Relaxed structures: Pmmn Cu3Al(001) on Fm-3m Ac(100)

3 cells of Cu3Al(001) on 4 of Ac(100), with [100] along [011]; the film is strained by +4.7% and −4.2% in the plane and −0.7% along its normal. The learned potential PET-MAD placed the film on the substrate, for up to three pairs of terminations. DFT then relaxed up to 6 Å on each side of the interface, with the rest of the substrate held and the rest of the film rigid, and the same atoms of each slab alone.

The interface (20 Ac, 18 Al and 54 Cu atoms), relaxed in r2SCAN+rVV10:
92
Lattice="4.0002 0 0 0 16.0009 0 0 0 38.4" pbc="T T F"
Ac 3.998 0.007 7.126
Ac 3.998 4.007 7.126
Ac 3.998 8.008 7.126
Ac 3.998 12.008 7.126
Ac 2.001 2.006 9.732
Ac 2.001 6.006 9.732
Ac 2.001 10.006 9.732
Ac 2.001 14.007 9.732
Ac 0 0 12.416
Ac 0 4 12.416
Ac 0 8.001 12.416
Ac 0 12.001 12.416
Ac 1.976 1.971 15.07
Ac 2.02 6.048 15.118
Ac 1.962 9.995 15.119
Ac 2.026 14.017 15.16
Ac 0.001 4.003 17.76
Ac 0 12.023 17.833
Ac 3.999 0.072 17.94
Ac 4 7.939 17.944
Cu 1.998 5.555 20.041
Cu 1.998 13.572 20.023
Cu 1.998 10.854 20.124
Cu 1.999 2.885 20.15
Cu 1.998 0.181 20.382
Cu 1.999 8.245 20.361
Cu 3.998 1.588 20.858
Cu 3.998 6.834 20.879
Al 3.998 9.62 20.936
Cu 3.998 12.218 20.872
Al 3.998 4.247 20.971
Al 3.998 14.765 20.971
Al 1.998 6.835 22.426
Al 1.998 12.228 22.352
Al 1.998 1.588 22.454
Cu 1.998 4.219 22.477
Cu 1.998 9.575 22.529
Cu 1.998 14.852 22.534
Cu 3.998 0.226 23.1
Cu 3.998 2.886 23.15
Cu 3.998 8.205 23.102
Cu 3.998 10.911 23.147
Cu 3.998 5.554 23.164
Cu 3.998 13.511 23.168
Cu 1.998 0.22 24.66
Cu 1.998 2.891 24.68
Cu 1.998 5.545 24.68
Cu 1.998 8.205 24.654
Cu 1.998 10.905 24.67
Cu 1.998 13.53 24.681
Cu 3.998 1.55 25.359
Al 3.997 4.215 25.366
Cu 3.998 6.883 25.359
Al 3.997 9.549 25.366
Cu 3.998 12.217 25.359
Al 3.997 14.882 25.366
Al 1.997 1.549 26.88
Cu 1.998 4.217 26.887
Al 1.997 6.883 26.88
Cu 1.998 9.55 26.887
Al 1.997 12.216 26.88
Cu 1.998 14.884 26.887
Cu 3.998 0.218 27.545
Cu 3.998 2.879 27.546
Cu 3.998 5.551 27.545
Cu 3.998 8.212 27.546
Cu 3.998 10.885 27.545
Cu 3.998 13.546 27.546
Cu 1.997 0.23 29.069
Cu 1.997 2.866 29.067
Cu 1.997 5.564 29.069
Cu 1.997 8.2 29.067
Cu 1.997 10.898 29.069
Cu 1.997 13.533 29.067
Cu 3.997 1.547 29.706
Al 3.996 4.215 29.708
Cu 3.997 6.881 29.706
Al 3.996 9.549 29.708
Cu 3.997 12.215 29.706
Al 3.996 14.882 29.708
Cu 1.996 4.213 31.278
Cu 1.996 9.547 31.278
Cu 1.996 14.881 31.278
Al 1.994 1.548 31.363
Al 1.994 6.882 31.363
Al 1.994 12.215 31.363
Cu 3.995 0.198 31.849
Cu 3.995 5.532 31.849
Cu 3.995 10.865 31.849
Cu 3.995 2.896 31.85
Cu 3.995 8.23 31.85
Cu 3.995 13.563 31.85

The strained slab of Pmmn Cu3Al(001) alone (18 Al and 54 Cu atoms), relaxed in r2SCAN+rVV10:
72
Lattice="4.0002 0 0 0 16.0009 0 0 0 25.6" pbc="T T F"
Cu 2.002 0.249 6.983
Cu 2.002 2.874 6.983
Cu 2.002 5.582 6.983
Cu 2.002 8.208 6.983
Cu 2.002 10.916 6.983
Cu 2.002 13.541 6.983
Al 0.002 4.228 7.509
Al 0.002 9.562 7.509
Al 0.002 14.896 7.509
Cu 0.002 1.561 7.57
Cu 0.002 6.895 7.57
Cu 0.002 12.229 7.57
Al 2.002 1.562 9.128
Al 2.002 6.895 9.128
Al 2.002 12.229 9.128
Cu 2.002 4.229 9.158
Cu 2.002 9.562 9.158
Cu 2.002 14.896 9.158
Cu 0.002 0.225 9.817
Cu 0.002 2.898 9.816
Cu 0.002 5.559 9.817
Cu 0.002 8.232 9.816
Cu 0.002 10.892 9.817
Cu 0.002 13.565 9.816
Cu 2.003 0.227 11.335
Cu 2.003 2.897 11.335
Cu 2.003 5.561 11.335
Cu 2.003 8.23 11.335
Cu 2.003 10.894 11.335
Cu 2.003 13.564 11.335
Cu 0.003 1.563 12.035
Al 0.002 4.228 12.041
Cu 0.003 6.896 12.035
Al 0.002 9.562 12.041
Cu 0.003 12.23 12.035
Al 0.002 14.895 12.041
Al 2.002 1.562 13.555
Cu 2.003 4.23 13.562
Al 2.002 6.896 13.555
Cu 2.003 9.563 13.562
Al 2.002 12.229 13.555
Cu 2.003 14.897 13.562
Cu 0.003 0.231 14.22
Cu 0.003 2.892 14.221
Cu 0.003 5.565 14.22
Cu 0.003 8.226 14.221
Cu 0.003 10.898 14.22
Cu 0.003 13.559 14.221
Cu 2.002 0.243 15.744
Cu 2.002 2.879 15.743
Cu 2.002 5.577 15.744
Cu 2.002 8.213 15.743
Cu 2.002 10.911 15.744
Cu 2.002 13.546 15.743
Cu 0.002 1.561 16.381
Al 0.001 4.228 16.383
Cu 0.002 6.894 16.381
Al 0.001 9.562 16.383
Cu 0.002 12.228 16.381
Al 0.001 14.896 16.383
Al 2 1.561 18.039
Cu 2.001 4.226 17.953
Al 2 6.895 18.039
Cu 2.001 9.56 17.953
Al 2 12.228 18.039
Cu 2.001 14.894 17.953
Cu 0 0.211 18.525
Cu 4 2.909 18.526
Cu 0 5.545 18.525
Cu 4 8.243 18.526
Cu 0 10.878 18.525
Cu 4 13.576 18.526

The interface (20 Ac, 18 Al and 54 Cu atoms), relaxed in r2SCAN+rVV10:
92
Lattice="4.0002 0 0 0 16.0009 0 0 0 38.4" pbc="T T F"
Ac 3.998 0.007 7.057
Ac 3.998 4.007 7.057
Ac 3.998 8.008 7.057
Ac 3.998 12.008 7.057
Ac 2.001 2.006 9.663
Ac 2.001 6.006 9.663
Ac 2.001 10.006 9.663
Ac 2.001 14.007 9.663
Ac 0 0 12.347
Ac 0 4 12.347
Ac 0 8.001 12.347
Ac 0 12.001 12.347
Ac 1.948 2.019 15.005
Ac 2.05 5.962 15.008
Ac 1.946 10.02 15.121
Ac 2.059 13.968 15.16
Ac 0.003 0.083 17.722
Ac 0.001 7.897 17.681
Ac 0.001 4.002 17.757
Ac 0.002 11.964 18.093
Cu 2.004 6.57 20.011
Al 2.002 9.328 20.005
Al 2.004 14.512 19.977
Cu 2.002 1.26 20.063
Al 2.003 3.913 20.387
Cu 2.003 11.92 20.447
Cu 0.003 2.494 20.768
Cu 0.003 5.349 20.77
Cu 0.003 7.931 20.771
Cu 0.003 15.889 20.786
Cu 0.003 10.475 20.871
Cu 0.003 13.37 20.878
Cu 2.003 7.913 22.268
Cu 2.003 15.913 22.277
Cu 2.003 2.524 22.412
Cu 2.003 5.314 22.403
Cu 2.003 10.504 22.424
Cu 2.003 13.332 22.421
Cu 0.003 3.919 22.935
Al 0.003 1.222 23.041
Al 0.003 6.611 23.045
Al 0.003 11.917 22.99
Cu 0.003 9.203 23.068
Cu 0.003 14.627 23.079
Cu 2.003 1.236 24.595
Al 2.003 3.918 24.553
Cu 2.003 6.595 24.596
Al 2.003 9.22 24.596
Cu 2.003 11.917 24.564
Al 2.003 14.61 24.6
Cu 0.003 2.583 25.272
Cu 0.004 5.248 25.272
Cu 0.003 7.917 25.272
Cu 0.004 10.582 25.272
Cu 0.003 13.25 25.272
Cu 0.004 15.916 25.272
Cu 2.003 2.582 26.771
Cu 2.003 5.249 26.77
Cu 2.003 7.915 26.771
Cu 2.003 10.583 26.77
Cu 2.003 13.249 26.771
Cu 2.003 15.917 26.77
Al 0.003 1.249 27.424
Cu 0.003 3.915 27.437
Al 0.003 6.582 27.424
Cu 0.003 9.248 27.437
Al 0.003 11.916 27.424
Cu 0.003 14.582 27.437
Cu 2.003 1.248 28.977
Al 2.003 3.916 28.966
Cu 2.003 6.582 28.977
Al 2.003 9.249 28.966
Cu 2.003 11.915 28.977
Al 2.003 14.583 28.966
Cu 0.002 2.576 29.606
Cu 0.003 5.253 29.606
Cu 0.002 7.909 29.606
Cu 0.003 10.586 29.606
Cu 0.002 13.243 29.606
Cu 0.003 15.92 29.606
Cu 2.002 2.581 31.181
Cu 2.002 5.243 31.18
Cu 2.002 7.915 31.181
Cu 2.002 10.577 31.18
Cu 2.002 13.249 31.181
Cu 2.002 15.91 31.18
Cu 0.002 3.913 31.725
Cu 0.002 9.246 31.725
Cu 0.002 14.58 31.725
Al 0.001 1.246 31.783
Al 0.001 6.58 31.783
Al 0.001 11.914 31.783

The strained slab of Pmmn Cu3Al(001) alone (18 Al and 54 Cu atoms), relaxed in r2SCAN+rVV10:
72
Lattice="4.0002 0 0 0 16.0009 0 0 0 25.6" pbc="T T F"
Al 2.008 3.882 6.947
Al 2.008 9.215 6.947
Al 2.008 14.549 6.947
Cu 2.008 1.215 7.056
Cu 2.008 6.548 7.056
Cu 2.008 11.882 7.056
Cu 0.008 2.57 7.592
Cu 0.008 5.193 7.592
Cu 0.008 7.904 7.592
Cu 0.008 10.527 7.592
Cu 0.008 13.237 7.592
Cu 0.008 15.861 7.592
Cu 2.009 2.558 9.152
Cu 2.009 5.205 9.152
Cu 2.009 7.892 9.152
Cu 2.009 10.539 9.152
Cu 2.009 13.226 9.152
Cu 2.009 15.873 9.152
Al 0.008 1.215 9.803
Cu 0.008 3.882 9.822
Al 0.008 6.549 9.803
Cu 0.008 9.216 9.822
Al 0.008 11.882 9.803
Cu 0.008 14.549 9.822
Cu 2.009 1.216 11.354
Al 2.009 3.882 11.361
Cu 2.009 6.549 11.354
Al 2.009 9.216 11.361
Cu 2.009 11.883 11.354
Al 2.009 14.55 11.361
Cu 0.008 2.55 12.048
Cu 0.009 5.215 12.048
Cu 0.008 7.884 12.048
Cu 0.009 10.549 12.048
Cu 0.008 13.217 12.048
Cu 0.009 15.882 12.048
Cu 2.009 2.549 13.548
Cu 2.008 5.216 13.547
Cu 2.009 7.882 13.548
Cu 2.008 10.55 13.547
Cu 2.009 13.216 13.548
Cu 2.008 15.884 13.547
Al 0.008 1.215 14.2
Cu 0.009 3.881 14.213
Al 0.008 6.549 14.2
Cu 0.009 9.215 14.213
Al 0.008 11.883 14.2
Cu 0.009 14.549 14.213
Al 2.008 3.882 15.743
Al 2.008 9.216 15.743
Al 2.008 14.55 15.743
Cu 2.008 1.215 15.753
Cu 2.008 6.548 15.753
Cu 2.008 11.882 15.753
Cu 0.007 2.543 16.382
Cu 0.009 5.219 16.383
Cu 0.007 7.876 16.382
Cu 0.009 10.553 16.383
Cu 0.007 13.21 16.382
Cu 0.009 15.887 16.383
Cu 2.008 2.548 17.957
Cu 2.007 5.21 17.957
Cu 2.008 7.882 17.957
Cu 2.007 10.543 17.957
Cu 2.008 13.216 17.957
Cu 2.007 15.877 17.957
Cu 0.008 3.879 18.501
Cu 0.008 9.213 18.501
Cu 0.008 14.547 18.501
Al 0.006 1.213 18.559
Al 0.006 6.547 18.559
Al 0.006 11.881 18.559
